Relaxed structures from a DFT study of these cases:
- the reaction Zr(tfac)3* + Htfac(g) → Zr(tfac)4* + H* (on O) (tfac = trifluoroacetylacetonate) at a top Zr atom (originally bonded to 6 O) on bare monoclinic ZrO2(-111)
- the reaction Zr(tfac)4* + 4 H* (on O) → Zr vacancy holding 4 H + Zr(tfac)4(g) (tfac = trifluoroacetylacetonate) at a top Zr atom (originally bonded to 6 O) on bare monoclinic ZrO2(-111)
- the reaction Zr* + 4 Htfac(g) → Zr vacancy holding 4 H + Zr(tfac)4(g) (tfac = trifluoroacetylacetonate) at a top Zr atom (originally bonded to 6 O) on bare monoclinic ZrO2(-111)
- the etch reaction ZrO2(s) + 4 Htfac(g) → Zr(tfac)4(g) + 2 H2O(g) (tfac = trifluoroacetylacetonate) of bulk ZrO2 (P21/c)
- a top Zr atom (originally bonded to 6 O) carrying 3 tfac (the surface has 3 H on its O atoms; tfac = trifluoroacetylacetonate) on bare monoclinic ZrO2(-111)
- a top Zr atom (originally bonded to 6 O) carrying 4 tfac (the surface has 4 H on its O atoms; tfac = trifluoroacetylacetonate) on bare monoclinic ZrO2(-111)

They can include metastable forms and reference structures, such as a clean host or a free molecule. Learned potentials proposed many of the starting structures, and made any amorphous part.

A slab (C20F12H20O80Zr36), relaxed in r2SCAN+rVV10 with the first 36 atoms held:
168
Lattice="11.9703 0 0 -4.9808 11.1149 0 0 0 27.5" pbc="T T F"
O 8.003 3.232 6
O 2.352 6.937 6
O -3.298 10.642 6
O 10.682 0.442 6.446
O 5.031 4.147 6.446
O -0.619 7.852 6.446
O 4.436 0.532 6.537
O -1.214 4.237 6.537
O 5.106 7.942 6.537
O 8.232 0.659 6.926
Zr 9.528 2.347 6.899
O 2.582 4.364 6.926
Zr 3.877 6.052 6.899
O -3.069 8.069 6.926
Zr -1.773 9.757 6.899
O 1.8 2.027 7.142
O 8.12 5.732 7.142
O 2.47 9.437 7.142
Zr 3.832 2.599 7.155
Zr -1.819 6.304 7.155
Zr 4.501 10.009 7.155
Zr 6.307 0.128 7.431
Zr 0.589 0.353 7.428
Zr 0.657 3.833 7.431
Zr 6.909 4.058 7.428
Zr 6.976 7.538 7.431
Zr 1.258 7.763 7.428
O 5.876 2.143 7.948
O 0.226 5.848 7.948
O 6.546 9.553 7.948
O -0.562 2.257 8.149
O 5.758 5.962 8.149
O 0.108 9.667 8.149
O 8.593 3.098 8.498
O 2.943 6.803 8.498
O -2.708 10.508 8.498
O 3.772 2.96 9.14
O -1.867 6.677 9.125
O 4.44 10.387 9.141
O 6.704 0.204 9.523
O 1.048 3.916 9.509
O 7.355 7.633 9.505
O 0.245 0.313 9.714
O 0.924 7.725 9.741
O 6.563 4.008 9.76
Zr 5.563 2.071 10.059
Zr -0.12 5.775 10.072
Zr 6.196 9.479 10.053
O 4.263 0.476 10.214
Zr -0.289 2.287 10.247
O -1.406 4.173 10.192
O 4.912 7.868 10.18
Zr 6.061 6.005 10.286
Zr 0.395 9.713 10.301
Zr 2.966 7.28 10.507
Zr -2.684 11.008 10.48
O 9.753 1.718 10.648
Zr 8.611 3.612 10.567
O 4.104 5.423 10.611
O -1.552 9.164 10.588
Zr -2.854 7.573 10.732
Zr 8.454 0.144 10.799
Zr 2.796 3.862 10.754
O 1.773 1.896 11.078
O 8.124 5.62 11.053
O 2.452 9.285 11.111
O 7.286 1.96 11.341
O 1.654 5.685 11.319
O -3.993 9.439 11.269
O -1.102 6.69 11.633
O 4.537 2.926 11.66
O 5.171 10.256 11.664
O -0.193 2.824 12.265
O 6.127 6.568 12.292
O 0.433 10.2 12.367
O -2.33 11.095 12.64
H -1.035 3.054 12.689
O 8.848 3.656 12.668
O 3.272 7.312 12.659
O -3.206 7.563 12.795
O 8.138 0.062 12.927
O 2.442 3.764 12.879
Zr 1.491 1.778 13.216
O 0.18 0.221 13.28
Zr 2.2 9.156 13.27
Zr 7.836 5.566 13.35
Zr -3.596 9.524 13.411
Zr 7.741 2.135 13.491
Zr 2.087 5.75 13.488
Zr 4.549 3.313 13.622
O 6.529 3.891 13.603
Zr -1.169 7.084 13.628
O 0.947 7.574 13.666
Zr 5.221 10.635 13.669
O 0.074 5.304 13.809
O 5.784 1.52 13.946
Zr 5.188 7.217 13.905
Zr -0.563 11.005 13.901
O 6.502 8.959 13.973
H -0.267 4.45 14.092
O 4.041 5.345 14.198
O -1.619 9.089 14.178
O 9.722 1.492 14.282
O 3.306 1.771 14.313
O -2.459 5.824 14.446
O 3.984 9.072 14.358
O 0.267 2.579 14.826
O 6.664 6.328 14.825
O 1.098 10.042 14.889
H 0.846 3.177 15.357
O -3.249 10.774 15.377
H 1.674 10.525 15.529
O 8.334 2.93 15.715
O 1.774 4.571 15.705
Zr 10.5 2.158 15.978
O 5.909 11.077 15.984
H 5.772 4.465 16.062
F 2.479 7.045 16.081
H 5.902 2.678 16.309
F -0.646 6.826 16.328
O -1.366 4.244 16.437
C 7.72 3.784 16.468
F -0.935 10.893 16.545
O 7.637 0.221 16.632
C 6.243 3.66 16.64
C -3.305 10.571 16.603
C -2.235 5.088 16.797
C 1.923 4.884 16.915
H 4.4 9.246 16.905
C 6.253 10.258 16.929
C 8.388 4.858 17.046
C 2.667 6.217 17.136
C -1.667 6.469 17.147
F -2.585 7.437 17.091
O 0.326 2.317 17.35
F 3.997 6.034 17.253
C -4.4 10.104 17.338
H 1.052 9.503 17.405
C -2.004 10.856 17.378
H 7.794 5.639 17.497
C 5.155 9.542 17.637
H 5.973 3.813 17.686
C 7.262 0.113 17.807
O 9.665 1.861 17.878
F 2.936 0.931 17.993
C 1.583 4.206 18.08
F 2.265 6.883 18.227
H 5.523 8.679 18.19
C 0.903 2.973 18.254
H -4.211 9.62 18.287
F -1.755 9.927 18.308
C 1.447 10.059 18.252
H 4.672 10.235 18.333
F -1.162 6.455 18.394
C 7.646 1.047 18.839
C 8.764 1.827 18.785
H 2.091 9.395 18.837
H 0.642 10.374 18.916
H 1.908 4.678 18.999
H 0.426 1.428 19.651
C 0.873 2.419 19.653
F 9.821 3.756 19.696
H 7.073 1.055 19.757
C 9.095 2.677 20.017
H 1.878 2.377 20.077
H 0.277 3.075 20.292
F 7.997 3.101 20.663
F 9.824 1.959 20.902

A molecule (C20F12H16O8Zr), relaxed in r2SCAN+rVV10:
57
C20F12H16O8Zr
Zr 0 0 0
O -1.545 0.238 1.562
C -2.552 0.995 1.643
C -3.493 0.615 2.792
F -4.599 1.371 2.836
F -2.863 0.743 3.97
F -3.88 -0.666 2.677
C -2.848 2.091 0.855
C -1.929 2.545 -0.109
C -2.227 3.769 -0.914
O -0.825 1.975 -0.343
H -3.759 2.641 1.026
H -3.085 4.32 -0.535
H -2.431 3.455 -1.941
H -1.346 4.409 -0.944
O 1.679 1.434 -0.079
C 2.753 1.512 0.579
C 3.744 2.52 -0.014
F 4.915 2.549 0.639
F 3.225 3.757 0.023
F 4.001 2.227 -1.298
C 3.083 0.832 1.736
C 2.135 0.014 2.378
C 2.477 -0.667 3.664
O 0.969 -0.185 1.931
H 4.05 0.983 2.186
H 3.405 -0.301 4.097
H 2.575 -1.737 3.463
H 1.654 -0.548 4.369
O -1.885 -0.381 -1.088
C -2.811 -1.219 -0.903
C -4.056 -0.93 -1.75
F -4.5 0.317 -1.523
F -3.76 -1.024 -3.056
F -5.068 -1.773 -1.499
C -2.791 -2.326 -0.076
C -1.612 -2.693 0.597
C -1.579 -3.93 1.437
O -0.536 -2.032 0.53
H -3.667 -2.951 0
H -1.505 -3.624 2.484
H -2.465 -4.547 1.309
H -0.68 -4.502 1.207
O 1.751 -1.289 -0.393
C 2.61 -1.286 -1.318
C 3.804 -2.202 -1.026
F 4.373 -1.875 0.145
F 4.754 -2.14 -1.971
F 3.399 -3.478 -0.937
C 2.557 -0.595 -2.513
C 1.406 0.134 -2.866
C 1.329 0.824 -4.19
O 0.392 0.24 -2.118
H 3.376 -0.67 -3.21
H 2.142 0.545 -4.856
H 1.369 1.902 -4.01
H 0.366 0.613 -4.654

A molecule (C20F12H16O8Zr), relaxed in r2SCAN+rVV10:
57
C20F12H16O8Zr
Zr 0.052 0.042 0.052
O -0.103 -0.347 -2.105
C -1.071 -0.659 -2.852
C -0.726 -0.572 -4.343
F -1.757 -0.897 -5.137
F 0.293 -1.388 -4.639
F -0.352 0.681 -4.657
C -2.336 -1.062 -2.466
C -2.65 -1.244 -1.109
C -4 -1.749 -0.708
O -1.836 -1.016 -0.167
H -3.072 -1.293 -3.219
H -4.62 -2.009 -1.562
H -4.498 -0.973 -0.123
H -3.88 -2.614 -0.054
O -1.307 1.611 -0.679
C -1.162 2.514 -1.548
C -2.485 3.183 -1.939
F -2.334 4.147 -2.857
F -3.07 3.729 -0.863
F -3.332 2.27 -2.443
C 0.016 2.936 -2.137
C 1.255 2.42 -1.718
C 2.524 2.921 -2.328
O 1.374 1.534 -0.821
H -0.013 3.711 -2.885
H 3.233 3.172 -1.539
H 2.366 3.777 -2.979
H 2.966 2.106 -2.906
O 0.076 -1.685 1.435
C -0.419 -1.842 2.582
C -0.158 -3.243 3.15
F -0.67 -3.418 4.378
F 1.163 -3.471 3.225
F -0.691 -4.177 2.35
C -1.123 -0.925 3.345
C -1.387 0.379 2.888
C -2.117 1.346 3.767
O -1.038 0.815 1.755
H -1.472 -1.218 4.322
H -2.447 0.897 4.7
H -2.972 1.747 3.222
H -1.457 2.19 3.982
O 1.714 -1.219 -0.52
C 2.803 -1.501 0.056
C 3.59 -2.592 -0.678
F 4.731 -2.925 -0.052
F 3.912 -2.179 -1.914
F 2.851 -3.702 -0.796
C 3.334 -0.939 1.2
C 2.684 0.099 1.896
C 3.339 0.713 3.096
O 1.555 0.563 1.578
H 4.292 -1.286 1.554
H 4.337 0.322 3.274
H 2.715 0.524 3.972
H 3.382 1.796 2.964
